Relaxed surfaces of La2Rh2Al (C2/c)

Miller indices refer to the conventional cell with roughly a = 10.0 Å, b = 5.8 Å, c = 7.7 Å, beta = 103.5°. A slab's termination, or an adsorbate's site, needn't be the most stable one. Unless it was free, the lattice is the bulk crystal's, which may come from another functional.

A (100) slab with N added as an adsorbate (4 Al, 8 La, 1 N and 8 Rh atoms), relaxed in RPBE with the first 10 atoms held:
21
Lattice="5.8224 0 0 0 7.8856 0 0 0 23.6299" pbc="T T F"
La 1.088 3.309 6.48
La 4.734 7.252 6.48
Rh 3.925 2.284 7.007
Rh 1.897 6.227 7.007
Al 2.241 0.63 8.078
Al 3.582 4.573 8.078
Rh 2.05 2.876 9.325
Rh 3.772 6.819 9.325
La 5.056 1.798 9.462
La 0.766 5.741 9.462
Rh 0.822 3.716 11.721
La 3.618 4.753 11.696
Rh 4.955 7.663 11.721
La 2.16 0.86 11.764
Al 0.556 5.954 13.005
Al 5.235 1.969 13.064
Rh 0.922 0.252 14.137
Rh 4.961 4.215 14.082
La 3.769 7.11 14.937
La 1.775 3.439 15.01
N 3.392 4.959 15.189

A (100) slab (4 Al, 8 La and 8 Rh atoms), relaxed in RPBE with the first 10 atoms held:
20
Lattice="5.8224 0 0 0 7.8856 0 0 0 23.6299" pbc="T T F"
La 1.088 3.309 6.48
La 4.734 7.252 6.48
Rh 3.925 2.284 7.007
Rh 1.897 6.227 7.007
Al 2.241 0.63 8.078
Al 3.582 4.573 8.078
Rh 2.05 2.876 9.325
Rh 3.772 6.819 9.325
La 5.056 1.798 9.462
La 0.766 5.741 9.462
La 2.141 0.819 11.67
La 3.68 4.762 11.67
Rh 0.868 3.685 11.812
Rh 4.952 7.627 11.813
Al 5.152 1.989 13.059
Al 0.668 5.932 13.059
Rh 1.013 0.333 14.134
Rh 4.808 4.276 14.134
La 1.828 3.253 14.651
La 3.992 7.197 14.65
